Relaxed structures from a DFT study of these cases:
- HfCl4 adsorbed on a full inhibitor layer of ethanol (bound by EtOH → C2H5O* + ½ H2; 4.7 per nm²) on bare Cu(111)
- the reaction HfCl4 → HfCl3* + Cl* at a full inhibitor layer of ethanol (bound by EtOH → C2H5O* + ½ H2; 4.7 per nm²) on bare Cu(111)
- the reaction [C2H5O]* + HfCl4 → Cl* + [C2H5O]HfCl3 at a full inhibitor layer of ethanol (bound by EtOH → C2H5O* + ½ H2; 4.7 per nm²) on bare Cu(111)
- HfCl4 adsorbed on a full inhibitor layer of ethanol (bound by EtOH → C2H5O* + ½ H2; 4.7 per nm²), less one molecule per cell, on bare Cu(111)
- the reaction HfCl4 → HfCl3* + Cl* at a full inhibitor layer of ethanol (bound by EtOH → C2H5O* + ½ H2; 4.7 per nm²), less one molecule per cell, on bare Cu(111)

They can include metastable forms and reference structures, such as a clean host or a free molecule. Learned potentials proposed many of the starting structures, and made any amorphous part.

A slab (C12ClCu108H30O6), relaxed in r2SCAN+rVV10 with the first 54 atoms held:
157
Lattice="13.0813 0 0 -6.5407 11.3288 0 0 0 27.5" pbc="T T F"
Cu 2.907 0 6
Cu 7.267 0 6
Cu 11.628 0 6
Cu 0.727 1.259 6
Cu 5.087 1.259 6
Cu 9.448 1.259 6
Cu -1.454 2.518 6
Cu 2.907 2.518 6
Cu 7.267 2.518 6
Cu 0.727 3.776 6
Cu 5.087 3.776 6
Cu 9.448 3.776 6
Cu -1.454 5.035 6
Cu 2.907 5.035 6
Cu 7.267 5.035 6
Cu -3.634 6.294 6
Cu 0.727 6.294 6
Cu 5.087 6.294 6
Cu -1.454 7.553 6
Cu 2.907 7.553 6
Cu 7.267 7.553 6
Cu -3.634 8.811 6
Cu 0.727 8.811 6
Cu 5.087 8.811 6
Cu -5.814 10.07 6
Cu -1.453 10.07 6
Cu 2.907 10.07 6
Cu 1.454 0 8.055
Cu 5.814 0 8.055
Cu 10.174 0 8.055
Cu -0.727 1.259 8.055
Cu 3.634 1.259 8.055
Cu 7.994 1.259 8.055
Cu 1.454 2.518 8.055
Cu 5.814 2.518 8.055
Cu 10.174 2.518 8.055
Cu -0.727 3.776 8.055
Cu 3.634 3.776 8.055
Cu 7.994 3.776 8.055
Cu -2.907 5.035 8.055
Cu 1.454 5.035 8.055
Cu 5.814 5.035 8.055
Cu -0.727 6.294 8.055
Cu 3.634 6.294 8.055
Cu 7.994 6.294 8.055
Cu -2.907 7.553 8.055
Cu 1.454 7.553 8.055
Cu 5.814 7.553 8.055
Cu -5.087 8.811 8.055
Cu -0.727 8.811 8.055
Cu 3.634 8.811 8.055
Cu -2.907 10.07 8.055
Cu 1.454 10.07 8.055
Cu 5.814 10.07 8.055
Cu 2.184 1.244 10.084
Cu 6.512 1.249 10.091
Cu 10.896 1.233 10.121
Cu -0.021 2.52 10.123
Cu 4.347 2.503 10.092
Cu 8.726 2.502 10.088
Cu 2.173 3.759 10.12
Cu 6.535 3.766 10.068
Cu 10.884 3.76 10.109
Cu -0.02 5.021 10.099
Cu 4.331 5.015 10.106
Cu 8.725 5.008 10.128
Cu -2.186 6.293 10.118
Cu 2.175 6.276 10.101
Cu 6.531 6.275 10.064
Cu -0.01 7.544 10.147
Cu 4.353 7.541 10.116
Cu 8.725 7.52 10.096
Cu -2.188 8.797 10.094
Cu 2.154 8.784 10.117
Cu 6.53 8.792 10.088
Cu -0.009 10.035 10.108
Cu 4.352 10.042 10.114
Cu -4.376 10.08 10.126
Cu -2.184 11.314 10.128
Cu 2.191 11.314 10.109
Cu 6.521 11.3 10.08
Cu 7.243 0.032 12.07
Cu 11.61 0.012 12.139
Cu 0.717 1.24 12.055
Cu 2.896 2.522 12.12
Cu 7.234 2.528 12.088
Cu 5.114 3.785 12.102
Cu -1.469 5.009 12.114
Cu 7.236 5.017 12.12
Cu 5.12 6.247 12.125
Cu 0.7 6.307 12.101
Cu 2.958 7.476 12.146
Cu 7.265 7.491 12.091
Cu -3.688 8.791 12.086
Cu -5.786 10.039 12.148
Cu -1.496 10.11 12.137
Cu 2.892 10.1 12.131
Cu 9.378 1.207 12.165
Cu 5.143 1.281 12.178
Cu -1.405 2.491 12.167
Cu 0.702 3.703 12.164
Cu 9.37 3.789 12.167
Cu 2.995 5.007 12.192
Cu 9.386 6.29 12.199
Cu -1.52 7.518 12.174
Cu 5.099 8.7 12.159
Cu 0.735 8.825 12.229
Cu -3.681 11.279 12.187
O 3.648 1.314 13.54
O 10.174 2.477 13.49
O 1.422 5.058 13.475
O 2.361 8.764 13.534
O 5.772 10.036 13.499
O -0.909 8.856 13.55
Cl -2.349 5.756 14.126
H -3.305 8.459 14.751
H -2.876 10.179 14.828
H -5.261 11.171 14.793
C 3.752 1.678 14.916
H 5.856 2.082 14.888
C 10.105 2.462 14.913
C 1.302 5.098 14.899
C -1.193 8.839 14.945
C 5.993 10.049 14.905
H -0.169 0.839 14.998
H 8.086 1.733 14.966
H 3.487 2.738 15.021
H 8.229 3.498 15.04
H -0.318 3.7 14.991
C 2.375 8.841 14.951
H 1.25 10.671 15.001
H 2.996 10.897 14.998
H 1.28 2.956 15.129
H 0.677 5.957 15.17
H 6.48 9.106 15.185
C -2.639 9.187 15.225
H 5.451 0.411 15.309
H 10.574 1.536 15.271
H 10.683 3.308 15.295
H 2.3 5.257 15.324
H -0.967 7.84 15.332
H 1.574 8.207 15.348
H 3.329 8.438 15.317
C -6.23 11.23 15.299
C 5.152 1.454 15.438
C 8.672 2.557 15.379
C 0.68 3.821 15.417
H -0.528 9.555 15.443
H 5.024 10.091 15.415
C 2.19 10.274 15.395
H 3.02 1.094 15.489
H -2.837 9.183 16.3
H -6.064 11.253 16.379
H 5.214 1.708 16.5
H 8.613 2.515 16.47
H 0.595 3.841 16.507
H 2.179 10.361 16.485

A molecule (C2Cl3H5HfO), relaxed in r2SCAN+rVV10:
12
C2Cl3H5HfO
C -1.609 -0.584 -0.75
C -0.232 -1.135 -0.46
O 0.578 -0.155 0.161
H -2.22 -1.346 -1.235
H -1.546 0.281 -1.411
H -2.104 -0.28 0.173
H -0.284 -1.997 0.21
H 0.27 -1.449 -1.379
Hf 1.515 1.25 0.942
Cl 1.733 0.818 3.216
Cl 3.6 1.394 -0.075
Cl 0.3 3.203 0.607

A slab (C12Cl4Cu108H30HfO6), relaxed in r2SCAN+rVV10 with the first 54 atoms held:
161
Lattice="13.0813 0 0 -6.5407 11.3288 0 0 0 25" pbc="T T F"
Cu 2.907 0 6
Cu 7.267 0 6
Cu 11.628 0 6
Cu 0.727 1.259 6
Cu 5.087 1.259 6
Cu 9.448 1.259 6
Cu -1.454 2.518 6
Cu 2.907 2.518 6
Cu 7.267 2.518 6
Cu 0.727 3.776 6
Cu 5.087 3.776 6
Cu 9.448 3.776 6
Cu -1.454 5.035 6
Cu 2.907 5.035 6
Cu 7.267 5.035 6
Cu -3.634 6.294 6
Cu 0.727 6.294 6
Cu 5.087 6.294 6
Cu -1.454 7.553 6
Cu 2.907 7.553 6
Cu 7.267 7.553 6
Cu -3.634 8.811 6
Cu 0.727 8.811 6
Cu 5.087 8.811 6
Cu -5.814 10.07 6
Cu -1.453 10.07 6
Cu 2.907 10.07 6
Cu 1.454 0 8.056
Cu 5.814 0 8.056
Cu 10.174 0 8.056
Cu -0.727 1.259 8.056
Cu 3.634 1.259 8.056
Cu 7.994 1.259 8.056
Cu 1.454 2.518 8.056
Cu 5.814 2.518 8.056
Cu 10.174 2.518 8.056
Cu -0.727 3.776 8.056
Cu 3.634 3.776 8.056
Cu 7.994 3.776 8.056
Cu -2.907 5.035 8.056
Cu 1.454 5.035 8.056
Cu 5.814 5.035 8.056
Cu -0.727 6.294 8.056
Cu 3.634 6.294 8.056
Cu 7.994 6.294 8.056
Cu -2.907 7.553 8.056
Cu 1.454 7.553 8.056
Cu 5.814 7.553 8.056
Cu -5.087 8.811 8.056
Cu -0.727 8.811 8.056
Cu 3.634 8.811 8.056
Cu -2.907 10.07 8.056
Cu 1.454 10.07 8.056
Cu 5.814 10.07 8.056
Cu 8.72 0.002 10.122
Cu 2.183 1.242 10.086
Cu 6.518 1.248 10.103
Cu 10.889 1.238 10.145
Cu -0.029 2.521 10.12
Cu 4.351 2.496 10.083
Cu 8.726 2.503 10.089
Cu 2.178 3.756 10.105
Cu 6.547 3.794 10.096
Cu 10.892 3.761 10.082
Cu 0.012 5.031 10.091
Cu 4.326 5.02 10.093
Cu 8.712 5.03 10.124
Cu -2.21 6.291 10.092
Cu 2.171 6.288 10.138
Cu 6.539 6.291 10.086
Cu 0.006 7.506 10.082
Cu 8.712 7.549 10.083
Cu 4.342 7.555 10.128
Cu -2.166 8.82 10.093
Cu 2.2 8.805 10.106
Cu 6.532 8.791 10.112
Cu -4.374 10.081 10.131
Cu -0.013 10.06 10.074
Cu 4.345 10.064 10.125
Cu -2.177 11.316 10.134
Cu 6.519 11.304 10.077
Cu 0.719 8.77 12.04
Cu 0.711 1.242 12.051
Cu 2.885 2.531 12.109
Cu 7.236 2.51 12.076
Cu 0.681 3.714 12.123
Cu 5.09 3.774 12.088
Cu 9.416 3.82 12.103
Cu -1.463 5.048 12.052
Cu 5.066 6.254 12.076
Cu -1.446 7.549 12.091
Cu 7.256 7.56 12.12
Cu -3.597 8.809 12.091
Cu 0.68 11.316 12.1
Cu 11.617 0.019 12.152
Cu 9.378 1.223 12.2
Cu 5.135 1.274 12.174
Cu -1.424 2.514 12.199
Cu 2.964 5.011 12.17
Cu 7.207 4.969 12.191
Cu -3.552 6.321 12.17
Cu 0.675 6.326 12.233
Cu 2.881 7.55 12.243
Cu 5.049 8.722 12.157
Cu -1.431 10.023 12.204
Cu -5.745 10.052 12.153
Cu 2.84 10.054 12.179
Cu -3.653 11.264 12.196
O 3.597 1.295 13.497
O 10.109 2.614 13.514
O 1.455 4.906 13.499
O 8.017 6.291 13.484
O 5.832 9.997 13.46
Cl 2.731 10.839 14.412
H 7.884 3.575 14.61
Cl -0.709 10.416 14.553
H 0.494 2.713 14.72
H -1.614 6.116 14.691
Cl 3.22 7.422 14.659
H 4.553 3.409 14.805
H 0.803 0.337 14.89
C 3.573 1.494 14.913
C 9.889 2.851 14.905
C 1.483 4.619 14.902
C 8.016 6.423 14.904
Hf 1.181 8.798 14.853
C 5.999 9.993 14.881
H -0.59 4.068 15.036
H 5.947 6.991 15.018
H 12.172 0.766 15.065
H 7.982 1.863 15.064
H 5.642 2.042 15.09
H 2.469 4.21 15.148
O -0.109 7.432 15.091
H 6.771 9.257 15.134
H 2.585 1.877 15.191
C 8.415 2.85 15.238
H 10.336 3.821 15.161
H 6.234 5.258 15.218
H 8.419 7.414 15.155
H -2.12 7.743 15.154
C 4.661 2.454 15.333
C 0.39 3.649 15.277
H 8.699 5.673 15.321
H 5.056 9.677 15.338
C 12.937 0.041 15.353
H 3.709 0.523 15.399
H 1.367 5.556 15.449
C -1.396 6.948 15.379
H 10.412 2.078 15.48
C 6.622 6.252 15.456
H 8.254 3.12 16.285
H 0.418 3.422 16.347
H -0.026 0.07 16.439
H 4.619 2.645 16.408
H 6.611 6.379 16.541
C -1.501 6.508 16.823
H -0.783 5.716 17.038
H -2.505 6.13 17.027
Cl 1.501 9.262 17.154
H -1.299 7.346 17.492

A slab (C12Cl4Cu108H30HfO6), relaxed in r2SCAN+rVV10 with the first 54 atoms held:
161
Lattice="13.0813 0 0 -6.5407 11.3288 0 0 0 25" pbc="T T F"
Cu 2.907 0 6
Cu 7.267 0 6
Cu 11.628 0 6
Cu 0.727 1.259 6
Cu 5.087 1.259 6
Cu 9.448 1.259 6
Cu -1.454 2.518 6
Cu 2.907 2.518 6
Cu 7.267 2.518 6
Cu 0.727 3.776 6
Cu 5.087 3.776 6
Cu 9.448 3.776 6
Cu -1.454 5.035 6
Cu 2.907 5.035 6
Cu 7.267 5.035 6
Cu -3.634 6.294 6
Cu 0.727 6.294 6
Cu 5.087 6.294 6
Cu -1.454 7.553 6
Cu 2.907 7.553 6
Cu 7.267 7.553 6
Cu -3.634 8.811 6
Cu 0.727 8.811 6
Cu 5.087 8.811 6
Cu -5.814 10.07 6
Cu -1.453 10.07 6
Cu 2.907 10.07 6
Cu 1.454 0 8.056
Cu 5.814 0 8.056
Cu 10.174 0 8.056
Cu -0.727 1.259 8.056
Cu 3.634 1.259 8.056
Cu 7.994 1.259 8.056
Cu 1.454 2.518 8.056
Cu 5.814 2.518 8.056
Cu 10.174 2.518 8.056
Cu -0.727 3.776 8.056
Cu 3.634 3.776 8.056
Cu 7.994 3.776 8.056
Cu -2.907 5.035 8.056
Cu 1.454 5.035 8.056
Cu 5.814 5.035 8.056
Cu -0.727 6.294 8.056
Cu 3.634 6.294 8.056
Cu 7.994 6.294 8.056
Cu -2.907 7.553 8.056
Cu 1.454 7.553 8.056
Cu 5.814 7.553 8.056
Cu -5.087 8.811 8.056
Cu -0.727 8.811 8.056
Cu 3.634 8.811 8.056
Cu -2.907 10.07 8.056
Cu 1.454 10.07 8.056
Cu 5.814 10.07 8.056
Cu 2.18 1.236 10.084
Cu 6.517 1.245 10.108
Cu 10.892 1.235 10.141
Cu -0.027 2.524 10.128
Cu 4.354 2.492 10.08
Cu 8.727 2.501 10.092
Cu 2.177 3.757 10.103
Cu 6.555 3.787 10.099
Cu 10.891 3.759 10.087
Cu 0.009 5.03 10.095
Cu 4.338 5.025 10.102
Cu 8.717 5.026 10.128
Cu -2.21 6.296 10.108
Cu 2.169 6.285 10.117
Cu 6.529 6.288 10.117
Cu 0.001 7.509 10.085
Cu 4.349 7.546 10.124
Cu 8.704 7.546 10.088
Cu -2.174 8.804 10.078
Cu 2.193 8.803 10.098
Cu 6.523 8.784 10.128
Cu 4.344 10.049 10.142
Cu -4.368 10.077 10.129
Cu -0.011 10.06 10.057
Cu -2.186 11.324 10.12
Cu 2.181 11.326 10.12
Cu 6.519 11.303 10.076
Cu 0.717 1.245 12.054
Cu 2.886 2.524 12.09
Cu 7.243 2.488 12.086
Cu 0.681 3.719 12.148
Cu 5.103 3.745 12.075
Cu 9.424 3.81 12.119
Cu 2.955 4.997 12.143
Cu -1.467 5.054 12.059
Cu 5.084 6.235 12.13
Cu -1.453 7.567 12.131
Cu 7.284 7.574 12.143
Cu -3.584 8.814 12.097
Cu 0.69 8.803 12.053
Cu -1.43 10.031 12.133
Cu -5.728 10.056 12.139
Cu 0.671 11.295 12.114
Cu 11.618 0.022 12.151
Cu 5.142 1.245 12.202
Cu 9.376 1.211 12.186
Cu -1.418 2.514 12.197
Cu 7.224 4.949 12.198
Cu -3.573 6.314 12.18
Cu 0.665 6.348 12.221
Cu 2.817 7.58 12.178
Cu 5.046 8.729 12.192
Cu 2.835 10.063 12.185
Cu -3.636 11.266 12.21
O 3.599 1.33 13.505
O 10.118 2.562 13.504
O 1.461 4.978 13.473
O 7.97 6.274 13.514
O 5.882 10.046 13.455
Cl 4.127 7.1 14.041
Cl 2.789 10.692 14.444
H 7.919 3.469 14.684
H 4.439 3.582 14.693
Hf 0.848 8.984 14.708
H -2.11 6.433 14.819
H 0.937 0.315 14.864
C 3.518 1.643 14.898
C 9.915 2.702 14.911
H 0.223 3.09 14.913
C 1.467 4.851 14.899
C 8.165 6.263 14.931
O -0.527 7.703 14.949
C 6.082 10.012 14.87
H 7.996 1.727 15.007
H 12.329 0.795 15.104
H 2.511 2.026 15.104
H 5.566 2.268 15.086
H -0.658 4.618 15.061
H 6.834 9.244 15.089
H 10.381 3.643 15.229
H 2.389 4.341 15.194
H 8.921 5.502 15.158
H 8.578 7.235 15.221
H -2.493 8.105 15.248
C 4.566 2.662 15.279
C 8.443 2.693 15.251
H 6.406 5.081 15.329
H 1.49 5.851 15.34
H 5.141 9.716 15.343
C -0.003 0.039 15.353
H 10.429 1.881 15.421
C 0.25 4.088 15.362
C -1.779 7.289 15.425
Cl -0.527 10.748 15.445
H 3.651 0.718 15.466
H 6.189 6.81 15.611
C 6.895 5.986 15.698
H 4.491 2.919 16.339
H 8.288 2.883 16.317
H 0.151 0.044 16.434
H 0.247 3.98 16.45
Cl 2.088 8.228 16.592
H 7.131 5.841 16.756
C -1.715 6.935 16.895
H -0.985 6.143 17.069
H -2.692 6.593 17.245
H -1.419 7.806 17.482

A slab (C12Cl4Cu108H30HfO6), relaxed in r2SCAN+rVV10 with the first 54 atoms held:
161
Lattice="13.0813 0 0 -6.5407 11.3288 0 0 0 25" pbc="T T F"
Cu 2.907 0 6
Cu 7.267 0 6
Cu 11.628 0 6
Cu 0.727 1.259 6
Cu 5.087 1.259 6
Cu 9.448 1.259 6
Cu -1.454 2.518 6
Cu 2.907 2.518 6
Cu 7.267 2.518 6
Cu 0.727 3.776 6
Cu 5.087 3.776 6
Cu 9.448 3.776 6
Cu -1.454 5.035 6
Cu 2.907 5.035 6
Cu 7.267 5.035 6
Cu -3.634 6.294 6
Cu 0.727 6.294 6
Cu 5.087 6.294 6
Cu -1.454 7.553 6
Cu 2.907 7.553 6
Cu 7.267 7.553 6
Cu -3.634 8.811 6
Cu 0.727 8.811 6
Cu 5.087 8.811 6
Cu -5.814 10.07 6
Cu -1.453 10.07 6
Cu 2.907 10.07 6
Cu 1.454 0 8.056
Cu 5.814 0 8.056
Cu 10.174 0 8.056
Cu -0.727 1.259 8.056
Cu 3.634 1.259 8.056
Cu 7.994 1.259 8.056
Cu 1.454 2.518 8.056
Cu 5.814 2.518 8.056
Cu 10.174 2.518 8.056
Cu -0.727 3.776 8.056
Cu 3.634 3.776 8.056
Cu 7.994 3.776 8.056
Cu -2.907 5.035 8.056
Cu 1.454 5.035 8.056
Cu 5.814 5.035 8.056
Cu -0.727 6.294 8.056
Cu 3.634 6.294 8.056
Cu 7.994 6.294 8.056
Cu -2.907 7.553 8.056
Cu 1.454 7.553 8.056
Cu 5.814 7.553 8.056
Cu -5.087 8.811 8.056
Cu -0.727 8.811 8.056
Cu 3.634 8.811 8.056
Cu -2.907 10.07 8.056
Cu 1.454 10.07 8.056
Cu 5.814 10.07 8.056
Cu -0.019 10.043 10.048
Cu 2.175 1.233 10.086
Cu 6.509 1.246 10.081
Cu 10.895 1.238 10.144
Cu -0.027 2.519 10.119
Cu 4.348 2.478 10.089
Cu 8.726 2.492 10.111
Cu 2.169 3.754 10.112
Cu 6.548 3.771 10.096
Cu 10.891 3.762 10.093
Cu -0.017 5.023 10.106
Cu 4.335 5.016 10.107
Cu 8.715 5.016 10.124
Cu -2.203 6.273 10.11
Cu 2.174 6.275 10.106
Cu 6.525 6.269 10.104
Cu 0.007 7.523 10.091
Cu 4.356 7.54 10.119
Cu 8.711 7.529 10.073
Cu -2.177 8.808 10.074
Cu 2.185 8.795 10.116
Cu 6.52 8.78 10.121
Cu 4.348 10.044 10.132
Cu -4.374 10.071 10.121
Cu -2.184 11.311 10.124
Cu 2.177 11.311 10.073
Cu 6.518 11.295 10.074
Cu 0.669 11.298 12.044
Cu 0.705 1.243 12.052
Cu 2.874 2.517 12.113
Cu 7.254 2.464 12.109
Cu 0.679 3.705 12.15
Cu 5.095 3.733 12.075
Cu 9.4 3.709 12.144
Cu -1.473 5.079 12.135
Cu 5.084 6.229 12.132
Cu -1.457 7.561 12.095
Cu 7.277 7.555 12.101
Cu -3.591 8.803 12.072
Cu 0.694 8.82 12.116
Cu -5.732 10.04 12.141
Cu 11.616 0.025 12.153
Cu 5.154 1.231 12.21
Cu 9.399 1.216 12.168
Cu 11.62 2.478 12.203
Cu 7.223 4.925 12.183
Cu 2.948 4.997 12.161
Cu -3.594 6.329 12.167
Cu 0.676 6.36 12.153
Cu 2.855 7.564 12.159
Cu 5.05 8.737 12.204
Cu -1.426 10.029 12.176
Cu 2.837 10.049 12.162
Cu -3.645 11.253 12.192
O 3.606 1.292 13.494
O -2.238 3.896 13.537
O 1.397 5.026 13.456
O 7.925 6.267 13.493
O 5.9 10.069 13.467
Cl 4.213 7.168 14.068
Cl 3.004 11.224 14.265
H -2.479 8.14 14.526
Hf 0.514 10.388 14.603
H 3.682 3.674 14.727
H 0.88 0.456 14.78
H 5.293 2.93 14.772
H 9.788 5.073 14.842
O -1.277 9.764 14.805
C 3.692 1.519 14.904
H -0.028 3.356 14.918
C 10.552 4.293 14.884
C 1.179 5.133 14.87
C 7.654 6.44 14.89
C 6.041 10.145 14.886
H 12.271 0.937 14.974
H 6.01 5.077 14.995
H 0.376 5.861 15.032
H 7.004 7.312 15.013
H -3.93 10.076 15.079
C 4.282 2.879 15.184
H 6.781 9.402 15.198
C -0.061 0.205 15.282
H 4.315 0.738 15.341
H 2.688 1.422 15.329
H 9.206 2.652 15.252
H 7.583 4.32 15.297
H -1.63 4.741 15.319
H 2.086 5.545 15.325
C -2.197 8.834 15.335
H 5.082 9.885 15.344
H 1.653 3.096 15.378
H 8.601 6.654 15.399
C 0.819 3.789 15.456
C 6.984 5.218 15.466
C 10.078 3.124 15.709
H 10.858 2.367 15.804
Cl 1.422 8.593 15.82
C -3.419 9.536 15.881
Cl 6.914 0.94 16.034
H -1.685 8.252 16.111
H 4.348 3.064 16.259
H -4.113 8.808 16.306
H 0.087 0.286 16.362
H 0.549 3.888 16.511
H 6.829 5.334 16.542
H 9.799 3.456 16.713
H -3.143 10.246 16.662
